Relaxed structures from a DFT study of these cases:
- the sublimation Al2(NEt2)2(tBu)2Cl2(s) → Al2(NEt2)2(tBu)2Cl2(g); molecular crystal, 1 formula unit per primitive cell, hypothetical packing copied from the Ga analogue
- the sublimation 1/2 Al2(NEt2)2(tBu)2Cl2(s) → AlC8ClH19N(g); molecular crystal, 1 formula unit per primitive cell, hypothetical packing copied from the Ga analogue
- gaseous Al2(NEt2)2(tBu)2Cl2 in the saturated vapor over solid Al2(NEt2)2(tBu)2Cl2; molecular crystal, 1 formula unit per primitive cell, hypothetical packing copied from the Ga analogue
- gaseous AlC8ClH19N in the saturated vapor over solid Al2(NEt2)2(tBu)2Cl2; molecular crystal, 1 formula unit per primitive cell, hypothetical packing copied from the Ga analogue
- gaseous AlC8ClH19N, the monomer of Al2(NEt2)2(tBu)2Cl2; 1 formula unit per primitive cell, hypothetical packing copied from the Ga analogue

They can include metastable forms, forms that only their symmetry keeps from distorting, and reference structures, such as a clean host or a free molecule. Many lattices were held, and may come from another functional.

The crystal (AlC8ClH19N), relaxed in rev-vdW-DF2 with the lattice free:
{"group": "P-1", "cell": {"a": 7.505, "b": 8.798, "c": 8.993, "alpha": 85.1, "beta": 73.94, "gamma": 69.22}, "sites": [["Al", "2i", 0.4835, 0.3669, 0.5929], ["C", "2i", 0.003, 0.3758, 0.2373], ["C", "2i", 0.131, 0.6564, 0.6113], ["C", "2i", 0.2564, 0.694, 0.1887], ["C", "2i", 0.2744, 0.8665, 0.7514], ["C", "2i", 0.2937, 0.9326, 0.2907], ["C", "2i", 0.3684, 0.6816, 0.7433], ["C", "2i", 0.4012, 0.7536, 0.2377], ["C", "2i", 0.4241, 0.2537, 0.9039], ["Cl", "2i", 0.2823, 0.2588, 0.5492], ["H", "2i", 0.014, 0.3016, 0.1403], ["H", "2i", 0.0479, 0.4951, 0.7944], ["H", "2i", 0.0769, 0.7868, 0.5841], ["H", "2i", 0.1118, 0.9082, 0.7824], ["H", "2i", 0.1218, 0.5903, 0.5167], ["H", "2i", 0.1265, 0.697, 0.2844], ["H", "2i", 0.1529, 0.3443, 0.2517], ["H", "2i", 0.1601, 0.9483, 0.3875], ["H", "2i", 0.199, 0.7742, 0.0976], ["H", "2i", 0.245, 0.0073, 0.1937], ["H", "2i", 0.3068, 0.629, 0.8527], ["H", "2i", 0.316, 0.2098, 0.8761], ["H", "2i", 0.3167, 0.9143, 0.8406], ["H", "2i", 0.3253, 0.9225, 0.6411], ["H", "2i", 0.3268, 0.5694, 0.1399], ["H", "2i", 0.3438, 0.3779, 0.9529], ["H", "2i", 0.3881, 0.985, 0.3279], ["H", "2i", 0.472, 0.3529, 0.269], ["H", "2i", 0.4779, 0.1756, 0.9973], ["N", "2i", 0.3449, 0.6049, 0.6103]]}

A free molecule (2 Al, 16 C, 2 Cl, 38 H and 2 N atoms), relaxed in rev-vdW-DF2:
60
pbc="F F F"
H 0.764 -2.316 -3.439
H 1.739 -3.412 -2.44
H 2.142 -1.684 -2.492
H -1.587 -2.288 -3.165
H -2.503 -0.861 -3.69
H -2.707 -1.472 -2.036
H -0.764 2.316 3.439
H -1.739 3.412 2.44
H -2.142 1.684 2.492
H 1.587 2.288 3.165
H 2.503 0.861 3.69
H 2.707 1.472 2.036
H -0.221 2.459 -2.777
H 0.916 3.822 -2.779
H -0.04 3.472 -1.325
H 1.74 0.959 -3.563
H 3.26 0.922 -2.632
H 2.788 2.393 -3.518
H 3.523 2.392 -0.524
H 2.184 3.445 0.004
H 3.037 3.788 -1.516
H 0.221 -2.459 2.777
H -0.916 -3.822 2.779
H 0.04 -3.472 1.325
H -1.74 -0.959 3.563
H -3.26 -0.922 2.632
H -2.788 -2.393 3.518
H -3.523 -2.392 0.524
H -2.184 -3.445 -0.004
H -3.037 -3.788 1.516
H -0.437 -2.904 -1.311
H 0.972 -2.407 -0.363
H -0.126 -0.243 -3.205
H -1.291 0.625 -2.194
H 0.437 2.904 1.311
H -0.972 2.407 0.363
H 0.126 0.243 3.205
H 1.291 -0.625 2.194
Cl 2.988 -0.561 0.018
Cl -2.988 0.561 -0.018
C 1.307 -2.401 -2.486
C -1.971 -1.311 -2.837
C -1.307 2.401 2.486
C 1.971 1.311 2.837
C 0.51 3 -2.155
C 2.399 1.553 -2.908
C 2.653 2.97 -0.875
C -0.51 -3 2.155
C -2.399 -1.553 2.908
C -2.653 -2.97 0.875
C 0.402 -2.188 -1.277
C -0.859 -0.367 -2.389
C -0.402 2.188 1.277
C 0.859 0.367 2.389
C 1.658 2.101 -1.672
C -1.658 -2.101 1.672
N -0.142 -0.796 -1.141
N 0.142 0.796 1.141
Al 1.192 0.533 -0.52
Al -1.192 -0.533 0.52

A free molecule (2 Al, 16 C, 2 Cl, 38 H and 2 N atoms), relaxed in rev-vdW-DF2:
60
pbc="F F F"
H 0.969 -2.162 -3.4
H 1.746 -3.429 -2.431
H 2.26 -1.741 -2.239
H -1.42 -2.164 -3.384
H -2.351 -0.713 -3.803
H -2.625 -1.506 -2.238
H -2.2 3.59 1.664
H -2.506 1.89 2.078
H -1.246 2.817 2.945
H 1.142 2.769 2.865
H 1.919 1.507 3.842
H 2.381 1.705 2.139
H 0.22 2.289 -2.94
H 1.436 3.579 -2.856
H 0.259 3.389 -1.541
H 2.168 0.629 -3.336
H 3.534 0.57 -2.191
H 3.291 2.001 -3.222
H 3.59 2.168 -0.16
H 2.262 3.331 0.098
H 3.344 3.513 -1.3
H 0.298 -2.254 2.896
H -0.689 -3.728 2.953
H 0.26 -3.352 1.5
H -1.828 -0.941 3.572
H -3.324 -1.109 2.614
H -2.72 -2.477 3.581
H -2.773 -3.989 1.659
H -3.38 -2.711 0.578
H -1.923 -3.642 0.138
H -0.489 -2.918 -1.47
H 0.821 -2.541 -0.342
H -0.008 -0.125 -3.115
H -1.257 0.645 -2.127
H 0.102 2.997 0.852
H -1.201 2.252 -0.085
H -0.361 0.754 3.197
H 0.9 -0.288 2.521
Cl 2.744 -0.735 0.502
Cl -3.184 0.234 -0.096
C 1.387 -2.389 -2.409
C -1.853 -1.24 -2.975
C -1.717 2.648 1.966
C 1.532 1.74 2.838
C 0.888 2.829 -2.25
C 2.764 1.228 -2.627
C 2.818 2.768 -0.671
C -0.358 -2.901 2.293
C -2.408 -1.631 2.936
C -2.462 -3.172 0.978
C 0.36 -2.237 -1.292
C -0.795 -0.325 -2.367
C -0.705 2.244 0.898
C 0.463 0.718 2.464
C 1.892 1.901 -1.548
C -1.585 -2.158 1.742
N -0.16 -0.843 -1.107
N -0.1 0.881 1.084
Al 1.157 0.447 -0.383
Al -1.28 -0.608 0.514

A free molecule (1 Al, 8 C, 1 Cl, 19 H and 1 N atoms), relaxed in rev-vdW-DF2:
30
pbc="F F F"
H -2.675 2.013 1.076
H -1.321 3.123 1.388
H -1.498 2.354 -0.215
H -1.534 -1.003 3.341
H -2.887 -2.104 2.994
H -1.252 -2.479 2.382
H 0.477 1.394 -2.603
H 2.189 1.738 -2.263
H 0.97 1.955 -0.987
H 1.191 -0.947 -3.438
H 2.158 -2.009 -2.396
H 2.878 -0.52 -3.059
H 2.883 -1.212 -0.048
H 2.391 0.393 0.547
H 3.56 0.257 -0.787
H -0.805 0.926 2.433
H 0.317 1.252 1.116
H -3.06 -0.154 1.465
H -2.685 -1.612 0.541
Cl -0.841 -2.821 -1.366
N -1.09 -0.254 0.7
Al -0.134 -0.955 -0.633
C -1.61 2.194 0.869
C -1.967 -1.665 2.575
C 1.261 1.311 -1.832
C 1.95 -0.956 -2.64
C 2.637 -0.184 -0.36
C -0.741 1.022 1.331
C -2.27 -0.908 1.28
C 1.508 -0.148 -1.408
